Relaxed structures from a DFT study of an O vacancy holding one H in amorphous In-Ga oxide (In:Ga = 2:1)

They can include metastable forms and reference structures, such as a clean host or a free molecule. Learned potentials proposed many of the starting structures, and made any amorphous part.

A periodic cell (Ga24HIn48O107, charge +1), relaxed in r2SCAN:
180
Lattice="13.2524 0 0 0 13.2524 0 0 0 13.2524" pbc="T T T"
O 13.113 0.941 0.143
O 9.762 6.659 0.124
O 6.709 10.903 0.154
O 10.461 2.367 0.541
O 11.976 4.672 0.495
Ga 12.26 2.714 0.602
Ga 0.549 5.278 0.632
O 11.768 11.289 0.585
Ga 10.116 4.862 0.744
In 4.094 0.294 0.816
Ga 3.836 7.536 0.817
O 4.863 9.099 0.804
O 9.537 9.487 0.814
O 1.823 3.976 0.864
O 1.178 10.169 0.874
O 3.31 11.679 1.037
O 7.35 6.89 1.237
O 8.425 12.776 1.216
Ga 12.434 12.856 1.182
O 4.521 5.954 1.427
O 2.705 1.673 1.494
In 3.754 3.925 1.631
In 9.921 11.278 1.809
O 7.57 2.558 1.921
In 9.169 7.757 1.927
In 9.338 1.245 2.048
In 0.828 8.353 1.997
O 0.814 6.263 2.119
Ga 1.783 11.415 2.055
In 6.623 11.435 2.19
O 12.894 2.591 2.332
O 2.944 8.266 2.341
Ga 6 6.549 2.418
O 5.428 13.209 2.376
O 11.051 13.183 2.392
O 9.68 5.241 2.46
O 0.506 12.728 2.548
O 11.289 7.754 2.658
In 1.351 1.565 3.126
O 4.663 3.058 3.247
O 8.292 10.711 3.186
In 6.265 1.599 3.443
Ga 4.239 9.153 3.386
In 8.24 4.222 3.537
O 6.378 5.189 3.591
O 5.71 7.953 3.554
O 5.232 10.693 3.572
O 2.577 10.936 3.59
O 10.063 2.607 3.697
O 0.242 9.427 3.708
O 10.951 10.743 3.734
Ga 11.873 2.962 3.852
O 8.826 7.513 3.921
Ga 11.702 9.062 3.906
O 8.554 0.371 3.987
In 1.105 5.175 3.954
In 10.714 6.224 4.162
In 4.065 12.367 4.194
In 12.155 12.528 4.207
O 12.252 4.711 4.265
O 3.366 5.563 4.304
O 2.649 0.65 4.462
O 1.616 3.225 4.452
Ga 4.879 4.483 4.476
O 12.593 1.397 4.716
O 7.436 2.763 4.808
In 9.103 11.65 4.831
O 5.63 0.265 4.907
O 0.916 6.937 5.025
Ga 8.987 1.812 5.071
In 7.248 8.056 5.072
O 9.363 4.982 5.237
O 3.576 8.91 5.187
In 1.585 10.235 5.276
O 11.345 7.977 5.434
H 10.624 12.731 5.377
In 2.861 7.018 5.738
O 0.047 11.663 5.749
In 2.995 2.259 5.775
O 4.659 3.507 5.981
O 6.693 6.257 6.208
O 6.575 9.587 6.236
O 3.225 11.54 6.155
O 9.342 10.279 6.523
Ga 8.508 5.822 6.584
O 9.768 1.806 6.741
In 4.601 10.021 6.722
O 8.202 12.516 6.66
In 6.154 0.259 6.815
In 12.771 1.428 6.776
O 8.783 7.615 6.827
In 13.114 7.566 6.753
Ga 10.241 8.712 6.941
O 1.44 8.964 6.979
O 4.155 1.125 7.281
O 1.507 1.449 7.36
O 3.935 6.601 7.447
Ga 7.63 10.717 7.355
Ga 9.681 0.088 7.516
O 12.174 3.29 7.491
O 1.327 5.864 7.494
O 11.964 9.215 7.65
O 5.809 11.649 7.624
In 12.518 11.338 7.67
In 2.736 12.866 7.683
O 11.568 13.241 7.655
O 11.88 6.178 7.849
Ga 5.721 6.4 7.764
O 6.912 1.799 7.869
In 5.121 2.981 7.991
Ga 13.117 4.834 7.985
O 9.142 5.029 8.152
In 10.236 3.217 8.313
O 3.133 3.809 8.313
O 6.095 4.753 8.481
O 1.19 11.586 8.597
Ga 2.811 5.679 8.679
O 3.958 9.791 8.692
In 1.858 9.555 9.02
O 6.07 7.567 9.134
O 10.03 8.258 9.09
O 7.447 10.236 9.121
O 9.11 0.046 9.227
O 11.164 11.045 9.248
In 1.792 2.624 9.316
In 10.491 6.188 9.487
O 0.566 4.318 9.609
O 2.355 7.633 9.723
In 7.94 8.322 9.698
Ga 11.494 9.289 9.668
In 5.416 11.08 9.662
O 3.561 12.678 9.652
In 7.433 1.201 9.812
O 8.756 2.887 9.773
In 7.626 4.635 9.783
O 5.51 2.409 10.127
O 0.783 1.048 10.17
O 11.024 4.112 10.319
O 3.83 5.7 10.263
O -0.001 9.069 10.259
O 8.558 6.38 10.53
In 10.543 12.47 10.544
In 4.408 7.743 10.554
O 6.284 12.787 10.584
In 1.657 12.428 10.664
O 12.011 6.486 10.918
In 4.48 0.814 11.005
O 11.027 1.18 11.014
O 2.954 2.737 11.091
Ga 12.735 4.611 11.11
In 4.578 4.088 11.233
O 4.881 9.855 11.344
In 1.072 7.478 11.375
O 1.858 10.493 11.387
O 12.795 12.272 11.375
Ga 12.752 0.998 11.497
O 6.612 4.529 11.632
O 10.933 9.386 11.586
In 9.802 2.727 11.689
O 7.888 8.867 11.784
O 9.174 11.707 11.88
O 8.062 1.489 11.956
O 13.105 2.947 12.09
O 0.84 5.555 12.108
O 5.77 7.383 12.148
O 2.789 0.307 12.24
Ga 9.267 9.949 12.307
In 13.044 10.351 12.37
In 7.581 6.291 12.48
O 2.856 7.934 12.548
In 7.404 12.727 12.543
In 11.34 7.564 12.569
Ga 6.161 9.226 12.658
In 1.9 2.24 12.824
O 5.678 0.808 12.858
O 8.795 4.241 12.875
In 3.249 10.107 12.895
In 6.851 2.807 13.143
O 13.181 8.205 13.138
O 4.8 3.349 13.22

A periodic cell (Ga24HIn48O107, charge +1), relaxed in HSE06:
180
Lattice="13.2524 0 0 0 13.2524 0 0 0 13.2524" pbc="T T T"
O 13.105 0.94 0.148
O 9.787 6.683 0.129
O 6.689 10.93 0.157
O 10.46 2.34 0.53
O 11.977 4.663 0.529
Ga 12.249 2.71 0.61
Ga 0.551 5.274 0.636
O 11.757 11.312 0.604
Ga 10.119 4.888 0.742
In 4.087 0.282 0.803
O 1.843 3.986 0.844
Ga 3.854 7.55 0.844
O 4.873 9.106 0.781
O 9.503 9.518 0.83
O 1.155 10.164 0.918
O 3.281 11.68 1.018
O 7.365 6.866 1.231
O 8.443 12.79 1.199
Ga 12.429 12.873 1.206
O 4.537 5.967 1.438
O 2.705 1.669 1.466
In 3.772 3.943 1.591
In 9.918 11.297 1.82
O 7.56 2.543 1.904
In 9.166 7.772 1.916
In 9.336 1.252 2.048
In 0.862 8.348 1.998
O 0.825 6.264 2.122
Ga 1.779 11.419 2.067
In 6.619 11.451 2.187
O 12.899 2.572 2.336
Ga 6.024 6.544 2.426
O 2.969 8.281 2.36
O 5.424 13.218 2.359
O 11.05 13.192 2.412
O 9.665 5.233 2.458
O 0.506 12.738 2.556
O 11.264 7.755 2.662
In 1.376 1.582 3.104
O 4.667 3.076 3.204
O 8.288 10.764 3.187
In 6.252 1.61 3.423
Ga 4.259 9.149 3.41
In 8.236 4.234 3.546
O 6.373 5.187 3.607
O 5.728 7.955 3.552
O 5.215 10.708 3.551
O 2.562 10.963 3.609
O 10.068 2.616 3.694
O 0.26 9.37 3.724
O 10.969 10.745 3.723
Ga 11.879 2.957 3.852
O 8.807 7.527 3.904
Ga 11.711 9.062 3.893
O 8.579 0.38 3.987
In 1.096 5.173 3.963
In 10.709 6.226 4.136
O 12.248 4.714 4.238
In 4.06 12.376 4.196
In 12.152 12.54 4.216
O 3.359 5.565 4.316
O 2.667 0.674 4.433
O 1.615 3.225 4.448
Ga 4.856 4.47 4.461
O 12.575 1.403 4.744
O 7.442 2.757 4.778
In 9.111 11.672 4.828
O 5.642 0.261 4.881
Ga 8.997 1.821 5.061
O 0.927 6.883 5.092
In 7.254 8.054 5.08
O 9.363 5.01 5.225
O 3.583 8.907 5.2
In 1.575 10.241 5.277
O 11.355 7.974 5.42
H 10.625 12.736 5.385
In 2.875 7.018 5.739
O 0.026 11.641 5.744
In 2.97 2.245 5.785
O 4.637 3.483 5.962
O 6.725 6.277 6.232
O 6.565 9.586 6.217
O 3.22 11.552 6.151
O 9.325 10.28 6.489
Ga 8.536 5.84 6.59
O 9.75 1.82 6.747
In 4.604 10.046 6.707
O 8.207 12.516 6.657
In 6.148 0.249 6.788
In 12.761 1.44 6.791
O 8.813 7.626 6.834
In 13.104 7.566 6.77
Ga 10.251 8.732 6.893
O 1.415 8.972 6.973
O 4.146 1.106 7.255
Ga 7.624 10.711 7.333
O 1.493 1.432 7.371
O 3.946 6.563 7.434
Ga 9.674 0.101 7.512
O 12.165 3.295 7.502
O 1.329 5.864 7.572
O 11.938 9.223 7.638
O 5.82 11.654 7.609
O 11.562 13.238 7.632
In 12.523 11.34 7.674
In 2.738 12.855 7.696
Ga 5.732 6.385 7.77
O 6.887 1.768 7.867
O 11.887 6.181 7.865
In 5.122 2.958 7.969
Ga 13.112 4.834 8.022
O 9.149 5.03 8.155
In 10.235 3.223 8.326
O 3.133 3.753 8.309
O 6.094 4.729 8.475
O 1.189 11.575 8.602
Ga 2.848 5.611 8.654
O 3.947 9.851 8.653
In 1.864 9.546 8.999
O 6.075 7.554 9.138
O 10.028 8.256 9.147
O 7.427 10.212 9.09
O 9.111 0.049 9.223
In 1.785 2.602 9.338
O 11.196 11.051 9.264
In 10.475 6.193 9.489
O 0.546 4.268 9.627
In 5.428 11.07 9.646
In 7.939 8.324 9.715
Ga 11.503 9.288 9.672
O 3.538 12.688 9.658
In 7.428 1.192 9.803
O 8.744 2.881 9.764
In 7.624 4.627 9.776
O 2.427 7.706 9.793
O 5.49 2.385 10.111
O 0.784 1.039 10.203
O 3.827 5.675 10.249
O 0.012 9.014 10.209
O 11.01 4.09 10.317
O 8.533 6.37 10.53
In 10.534 12.47 10.537
In 4.434 7.713 10.564
O 6.28 12.779 10.573
In 1.649 12.417 10.677
O 11.965 6.449 10.924
In 4.484 0.794 11.002
O 11.023 1.168 11.021
O 2.946 2.748 11.098
Ga 12.722 4.606 11.116
In 4.588 4.061 11.21
O 4.878 9.851 11.328
In 1.105 7.511 11.394
O 1.818 10.504 11.444
O 12.794 12.265 11.393
Ga 12.741 0.981 11.514
O 6.619 4.509 11.619
O 10.961 9.402 11.611
In 9.796 2.718 11.686
O 7.893 8.91 11.773
O 8.047 1.492 11.942
O 9.172 11.71 11.866
O 13.102 2.952 12.112
O 0.8 5.596 12.114
O 5.801 7.391 12.134
O 2.797 0.317 12.23
Ga 9.287 9.959 12.314
In 13.037 10.369 12.42
In 7.577 6.26 12.48
In 11.359 7.561 12.545
In 7.408 12.728 12.54
O 2.849 7.938 12.604
Ga 6.167 9.246 12.64
O 5.669 0.796 12.849
In 1.895 2.24 12.814
O 8.817 4.247 12.868
In 3.252 10.098 12.893
In 6.848 2.786 13.138
O 13.179 8.226 13.127
O 4.823 3.366 13.202

A periodic cell (Ga24HIn48O107, charge -1), relaxed in r2SCAN:
180
Lattice="13.2524 0 0 0 13.2524 0 0 0 13.2524" pbc="T T T"
O 9.83 6.696 0.085
O 6.656 10.94 0.119
O 13.107 0.938 0.163
O 10.456 2.356 0.517
O 11.986 4.64 0.513
Ga 12.252 2.695 0.615
Ga 0.545 5.253 0.623
Ga 10.139 4.911 0.734
O 11.797 11.338 0.685
In 4.099 0.279 0.815
Ga 3.903 7.514 0.769
O 4.898 9.097 0.782
O 1.208 10.139 0.839
O 1.794 3.926 0.91
O 9.417 9.533 0.854
O 3.361 11.64 1.024
O 7.391 6.811 1.245
O 8.427 12.807 1.201
Ga 12.449 12.896 1.308
O 4.541 5.924 1.425
O 2.726 1.658 1.512
In 3.738 3.884 1.631
In 9.906 11.317 1.811
O 7.549 2.555 1.898
In 9.206 7.749 1.901
In 0.824 8.296 1.906
In 9.319 1.295 2.035
Ga 1.806 11.403 2.02
O 0.819 6.217 2.124
In 6.563 11.41 2.154
O 12.876 2.551 2.35
O 2.941 8.242 2.253
O 11.021 0.006 2.442
Ga 6.012 6.545 2.416
O 5.411 13.195 2.398
O 9.706 5.255 2.469
O 0.62 12.749 2.498
O 11.319 7.722 2.634
In 1.331 1.489 3.139
O 4.714 3.04 3.221
O 8.216 10.74 3.159
Ga 4.145 9.172 3.367
In 6.337 1.581 3.46
O 5.662 7.991 3.484
O 2.62 10.874 3.542
O 0.282 9.363 3.634
O 5.247 10.652 3.628
O 10.918 10.687 3.639
O 10.049 2.65 3.742
In 8.275 4.383 3.689
O 6.364 5.25 3.676
Ga 11.739 9.079 3.822
Ga 11.873 2.935 3.875
In 1.116 5.121 3.932
O 8.795 7.501 3.898
O 8.407 0.465 3.974
In 10.823 6.24 4.114
In 4.084 12.34 4.203
O 12.282 4.684 4.255
O 3.344 5.53 4.282
O 1.65 3.175 4.433
Ga 4.859 4.449 4.446
O 2.666 0.603 4.469
In 11.726 12.599 4.499
O 12.596 1.406 4.756
O 7.449 2.865 4.837
In 9.034 11.678 4.808
O 5.621 0.279 4.937
In 7.223 8.324 4.908
Ga 8.963 1.848 5.09
O 0.856 6.862 5.053
O 3.414 8.853 5.127
In 1.504 10.233 5.207
O 9.484 5.168 5.315
O 11.369 8.067 5.401
In 2.811 6.944 5.745
O 13.247 11.649 5.707
In 3.017 2.202 5.762
O 8.64 9.785 5.95
O 4.642 3.492 5.962
O 3.14 11.514 6.138
O 7.022 6.571 6.295
O 6.19 9.229 6.442
H 10.779 10.587 6.559
Ga 8.76 6.084 6.708
Ga 10.29 9 6.71
O 8.193 12.324 6.728
In 12.792 1.364 6.813
O 9.732 1.755 6.76
In 13.095 7.529 6.794
In 4.317 9.894 6.779
In 6.134 0.175 6.852
O 1.384 8.997 6.994
Ga 7.374 10.501 7.247
O 4.157 1.089 7.293
O 1.531 1.43 7.368
O 4.016 6.617 7.401
Ga 9.655 0.013 7.506
O 12.205 3.228 7.497
O 1.406 5.815 7.478
O 9.329 7.642 7.588
In 12.45 11.209 7.608
O 5.707 11.545 7.572
O 11.547 13.17 7.599
Ga 5.835 6.518 7.704
In 2.699 12.832 7.682
O 6.918 1.742 7.845
O 11.927 6.058 7.8
O 11.952 8.982 7.886
In 5.157 2.98 7.953
Ga 13.189 4.762 7.959
O 9.193 4.975 8.154
In 10.263 3.169 8.332
O 3.191 3.798 8.342
O 6.14 4.786 8.324
O 1.126 11.559 8.597
Ga 2.893 5.686 8.669
O 3.873 9.768 8.788
O 7.469 10.157 9.048
In 1.78 9.527 9.091
O 9.135 0.048 9.233
O 6.115 7.549 9.194
In 1.845 2.584 9.312
O 11.131 11 9.254
In 10.532 6.172 9.414
O 0.613 4.255 9.589
In 5.438 11.029 9.649
O 3.536 12.673 9.638
In 7.588 4.601 9.717
O 2.345 7.563 9.702
In 8.058 8.265 9.682
In 7.446 1.181 9.805
O 8.744 2.869 9.767
Ga 11.555 9.294 9.761
O 5.509 2.393 10.088
O 10.192 8.118 10.092
O 0.775 1.044 10.171
O 11.044 4.068 10.313
O 3.9 5.685 10.255
O 0.038 9.052 10.381
O 8.501 6.276 10.513
O 6.272 12.765 10.545
In 4.433 7.729 10.559
In 10.564 12.45 10.552
In 1.633 12.418 10.651
O 12.164 6.378 10.848
In 4.473 0.793 10.987
O 11.025 1.17 11.017
O 2.965 2.697 11.109
Ga 12.786 4.555 11.086
In 4.577 4.052 11.235
O 4.922 9.824 11.329
In 1.088 7.395 11.396
O 1.892 10.506 11.383
O 12.793 12.273 11.384
Ga 12.747 0.984 11.517
O 6.613 4.463 11.615
In 9.802 2.739 11.68
O 7.913 8.888 11.78
O 11.092 9.657 11.815
O 8.055 1.493 11.947
O 9.142 11.718 11.851
O 13.112 2.923 12.092
O 0.942 5.456 12.112
O 2.785 0.284 12.244
O 5.782 7.356 12.19
In 11.287 7.608 12.281
Ga 9.294 9.972 12.329
In 7.591 6.237 12.461
O 2.906 7.912 12.502
In 13.048 10.374 12.453
In 7.408 12.74 12.539
Ga 6.207 9.216 12.642
O 5.666 0.795 12.834
In 1.888 2.204 12.846
O 8.813 4.264 12.885
In 3.284 10.091 12.867
In 6.845 2.801 13.147
O 13.152 8.088 13.131
O 4.785 3.329 13.219

A periodic cell (Ga24HIn48O107, charge -1), relaxed in HSE06:
180
Lattice="13.2524 0 0 0 13.2524 0 0 0 13.2524" pbc="T T T"
O 6.683 10.957 0.107
O 13.056 0.936 0.176
O 9.852 6.574 0.16
O 10.457 2.551 0.578
Ga 12.294 2.704 0.628
O 12.033 4.651 0.568
Ga 0.588 5.25 0.665
Ga 3.958 7.546 0.729
O 4.943 9.127 0.732
O 11.8 11.335 0.672
In 4.144 0.259 0.779
Ga 10.114 4.713 0.816
O 1.229 10.144 0.821
O 1.841 3.918 0.9
O 9.434 9.451 0.879
O 3.428 11.61 0.979
O 8.618 12.845 1.07
O 7.36 6.739 1.234
Ga 12.463 12.874 1.339
O 4.519 5.946 1.412
O 2.785 1.645 1.46
In 3.792 3.891 1.557
O 7.484 2.365 1.755
In 9.916 11.296 1.784
In 9.177 7.639 1.911
In 0.917 8.295 1.914
In 9.333 1.308 2.041
Ga 1.872 11.4 1.971
In 6.464 11.345 2.128
O 0.83 6.207 2.181
O 2.99 8.266 2.214
O 12.956 2.501 2.341
Ga 5.966 6.596 2.41
O 0.719 12.76 2.408
O 5.405 13.171 2.396
O 11.059 0.005 2.472
O 9.716 5.179 2.547
O 11.222 7.677 2.711
In 1.413 1.474 3.081
O 8.193 10.877 3.083
O 4.682 3.1 3.202
In 6.357 1.669 3.42
O 5.641 8.077 3.432
Ga 4.092 9.199 3.405
O 2.625 10.851 3.524
O 10.935 10.661 3.574
O 10.167 2.558 3.696
O 6.174 5.352 3.733
O 0.29 9.262 3.651
O 5.233 10.666 3.696
O 8.478 7.226 3.82
Ga 11.733 9.073 3.826
Ga 11.953 2.811 3.862
O 8.312 0.594 3.985
In 8.174 4.92 3.965
In 1.162 5.094 3.983
In 11.019 6.106 4.064
In 4.098 12.372 4.188
O 12.368 4.557 4.268
O 1.697 3.128 4.418
O 3.232 5.598 4.418
O 2.653 0.566 4.453
Ga 4.713 4.48 4.468
In 11.607 12.575 4.559
O 7.53 3.094 4.709
O 12.628 1.317 4.797
In 8.941 11.801 4.759
O 5.552 0.433 4.91
In 7.131 8.295 4.928
Ga 8.973 2.015 5.011
O 3.359 8.84 5.134
O 0.7 6.774 5.156
In 1.474 10.236 5.195
O 9.667 5.308 5.43
O 11.28 8.145 5.422
O 13.125 11.51 5.703
In 3.021 2.135 5.756
O 8.486 9.837 5.785
In 2.645 7.011 5.896
O 4.601 3.461 5.952
O 3.094 11.517 6.113
O 7.092 6.496 6.29
O 6.116 9.079 6.529
O 9.708 1.835 6.712
Ga 10.213 9.129 6.686
In 4.291 9.91 6.733
O 8.164 12.369 6.705
In 6.143 0.172 6.787
In 12.791 1.421 6.832
Ga 8.864 6.221 6.782
In 12.966 7.599 6.812
H 10.498 10.711 6.764
O 1.41 8.903 6.982
Ga 7.324 10.456 7.182
O 4.154 1.049 7.281
Ga 9.638 0.074 7.425
O 1.522 1.413 7.386
O 4.035 6.582 7.395
O 12.199 3.283 7.518
O 1.451 5.789 7.549
O 5.707 11.526 7.454
O 11.536 13.201 7.548
O 9.201 7.847 7.552
Ga 5.857 6.511 7.67
In 12.45 11.258 7.666
In 2.703 12.812 7.688
O 6.902 1.729 7.805
In 5.162 2.953 7.925
O 11.945 6.133 7.949
O 11.948 9.103 7.862
Ga 13.193 4.816 8.023
O 9.242 5.082 8.207
In 10.239 3.239 8.273
O 6.129 4.767 8.311
O 3.215 3.732 8.377
O 1.137 11.546 8.586
Ga 2.967 5.604 8.65
O 3.857 9.862 8.729
O 7.435 10.154 8.987
In 1.8 9.52 9.091
O 9.168 0.106 9.175
O 6.152 7.493 9.197
In 1.824 2.566 9.332
O 11.238 11.024 9.365
O 0.598 4.232 9.628
In 10.547 6.141 9.611
In 5.466 11.018 9.587
O 3.516 12.686 9.63
O 8.748 2.909 9.711
In 7.583 4.641 9.693
In 8.069 8.285 9.661
In 7.452 1.19 9.753
O 2.426 7.625 9.758
Ga 11.575 9.267 9.783
O 10.169 8.143 9.989
O 5.506 2.351 10.057
O 0.753 1.035 10.186
O 3.889 5.656 10.264
O 11.059 4.06 10.366
O 0.063 8.994 10.366
In 10.504 12.479 10.533
O 6.292 12.751 10.472
O 8.504 6.276 10.554
In 4.47 7.685 10.558
In 1.64 12.417 10.656
In 4.499 0.751 10.958
O 12.139 6.367 10.995
O 11.006 1.137 11.125
O 2.964 2.678 11.098
In 4.584 4.003 11.18
Ga 12.818 4.551 11.152
O 4.955 9.811 11.274
In 1.136 7.404 11.411
O 1.9 10.501 11.363
O 12.854 12.258 11.421
Ga 12.747 0.944 11.55
In 9.79 2.758 11.648
O 6.601 4.442 11.557
O 7.924 8.888 11.757
O 9.145 11.618 11.79
O 8.072 1.472 11.858
O 11.138 9.505 11.874
O 13.152 2.917 12.12
O 0.973 5.482 12.146
O 2.809 0.276 12.228
O 5.788 7.345 12.192
Ga 9.343 9.894 12.343
In 7.572 6.173 12.47
In 11.375 7.525 12.532
O 2.932 7.935 12.504
In 13.055 10.38 12.464
In 7.473 12.727 12.521
Ga 6.234 9.23 12.594
O 5.693 0.74 12.778
In 1.917 2.195 12.831
In 3.316 10.091 12.804
O 8.757 4.233 12.88
In 6.853 2.753 13.075
O 4.813 3.309 13.162
O 13.24 8.057 13.203

A periodic cell (Ga24HIn48O107, charge +1), relaxed in r2SCAN:
180
Lattice="13.2524 0 0 0 13.2524 0 0 0 13.2524" pbc="T T T"
O 13.071 1.006 0.136
O 9.774 6.647 0.194
O 6.765 11.02 0.152
O 12.032 4.803 0.422
O 10.539 2.653 0.453
Ga 12.369 2.831 0.554
Ga 0.611 5.355 0.608
Ga 4.157 7.519 0.647
O 11.761 11.302 0.619
Ga 10.119 4.788 0.73
O 8.877 13.061 0.727
In 4.074 0.316 0.753
O 1.835 4.003 0.817
O 4.982 9.213 0.858
O 1.206 10.185 0.853
O 9.316 9.628 0.987
O 3.328 11.69 1.04
Ga 12.457 12.882 1.171
O 7.356 6.857 1.269
O 2.696 1.696 1.448
O 4.62 5.932 1.477
In 3.761 3.958 1.573
In 9.451 1.434 1.779
In 9.879 11.489 1.777
O 7.556 2.517 1.859
In 9.156 7.756 1.948
In 0.981 8.35 1.999
Ga 1.78 11.449 2.041
O 0.834 6.267 2.144
O 3.076 8.236 2.224
In 6.418 11.335 2.162
O 12.942 2.66 2.302
O 5.345 13.169 2.334
O 11.086 0.036 2.386
O 9.758 4.999 2.488
Ga 6.097 6.451 2.529
O 0.53 12.768 2.509
O 11.204 7.751 2.68
In 1.37 1.554 3.095
O 8.202 11.911 3.062
O 4.623 3.046 3.197
In 6.153 1.569 3.34
Ga 4.263 9.03 3.415
O 10.139 2.451 3.607
In 8.284 4.063 3.612
O 5.745 7.87 3.623
O 0.227 9.421 3.647
O 2.544 10.933 3.58
O 6.419 5.03 3.66
O 5.221 10.606 3.654
Ga 11.928 2.965 3.825
O 10.827 10.741 3.76
O 8.71 7.164 3.865
Ga 11.69 9.079 3.878
In 1.093 5.175 3.961
In 10.662 6.176 4.156
In 4.022 12.322 4.224
O 12.239 4.707 4.298
O 3.35 5.555 4.332
H 8.156 9.665 4.347
In 11.975 12.597 4.25
O 1.609 3.219 4.438
O 2.642 0.642 4.453
Ga 4.824 4.45 4.462
O 7.688 2.253 4.619
O 12.598 1.412 4.728
O 5.618 0.223 4.845
In 8.935 11.254 4.897
O 0.906 6.955 5.006
Ga 9.331 1.593 5.064
In 7.318 8.104 5.114
O 3.543 8.879 5.188
In 1.521 10.243 5.249
O 10.058 13.107 5.178
O 9.372 4.834 5.303
O 11.335 8.031 5.435
O 13.152 11.607 5.691
In 2.953 2.239 5.784
In 2.832 6.999 5.78
O 4.691 3.412 5.926
O 6.722 6.287 6.24
O 3.172 11.502 6.165
O 6.524 9.445 6.49
Ga 8.521 5.822 6.567
O 8.032 12.422 6.622
In 13.095 7.587 6.73
In 6.116 0.239 6.771
In 12.734 1.425 6.803
O 9.803 1.862 6.821
O 8.863 7.611 6.755
In 4.542 9.97 6.769
O 9.41 10.353 6.823
Ga 10.267 8.729 7.036
O 1.411 9.001 6.977
Ga 9.668 0.005 7.31
O 4.124 1.111 7.269
O 1.483 1.438 7.356
O 12.211 3.316 7.491
O 1.344 5.892 7.452
O 3.948 6.638 7.472
Ga 7.546 10.724 7.472
O 5.694 11.651 7.65
O 11.561 13.178 7.6
O 11.988 9.183 7.748
In 12.504 11.301 7.683
In 2.729 12.852 7.691
O 6.868 1.815 7.786
Ga 5.737 6.44 7.783
O 11.882 6.197 7.859
In 5.102 2.993 7.967
Ga 13.134 4.866 7.965
O 9.144 5.104 8.173
In 10.242 3.291 8.266
O 3.118 3.829 8.277
O 6.073 4.766 8.466
O 1.179 11.589 8.594
Ga 2.797 5.707 8.686
O 3.937 9.735 8.762
In 1.828 9.57 9.047
O 9.083 0.033 9.061
O 10.009 8.285 9.144
O 6.092 7.518 9.239
O 7.376 10.261 9.241
In 1.766 2.628 9.279
O 11.275 11.047 9.375
In 10.492 6.21 9.512
O 0.605 4.368 9.585
In 7.449 1.234 9.699
O 8.745 2.941 9.702
O 2.31 7.631 9.698
In 5.353 11.121 9.689
O 3.558 12.677 9.659
In 7.606 4.688 9.77
In 7.932 8.357 9.773
Ga 11.483 9.28 9.779
O 5.517 2.445 10.086
O 0.763 1.052 10.16
O 11.05 4.123 10.298
O 3.808 5.743 10.266
O 13.235 9.095 10.378
In 10.406 12.496 10.462
O 6.287 12.846 10.53
O 8.557 6.404 10.572
In 4.379 7.796 10.558
In 1.663 12.425 10.682
O 12.028 6.485 10.923
In 4.498 0.851 10.968
O 10.992 1.141 11.048
O 2.961 2.735 11.026
Ga 12.779 4.648 11.093
In 4.561 4.109 11.175
In 1.123 7.515 11.406
O 4.918 9.885 11.378
O 1.922 10.471 11.357
Ga 12.734 0.962 11.493
O 12.899 12.276 11.471
In 9.8 2.791 11.591
O 6.569 4.594 11.602
O 10.913 9.292 11.726
O 9.061 11.563 11.693
O 8.049 1.568 11.835
O 7.87 8.784 11.905
O 13.146 2.983 12.04
O 0.914 5.582 12.075
O 2.805 0.333 12.212
O 5.628 7.39 12.315
Ga 9.264 9.911 12.409
In 13.04 10.342 12.399
In 7.443 12.793 12.448
In 7.554 6.31 12.51
O 2.941 7.965 12.535
In 11.422 7.443 12.66
Ga 6.197 9.316 12.678
O 5.696 0.835 12.834
In 1.918 2.271 12.769
O 8.744 4.279 12.832
In 3.248 10.106 12.929
In 6.839 2.842 13.063
O 4.774 3.348 13.158
O 13.244 8.16 13.196
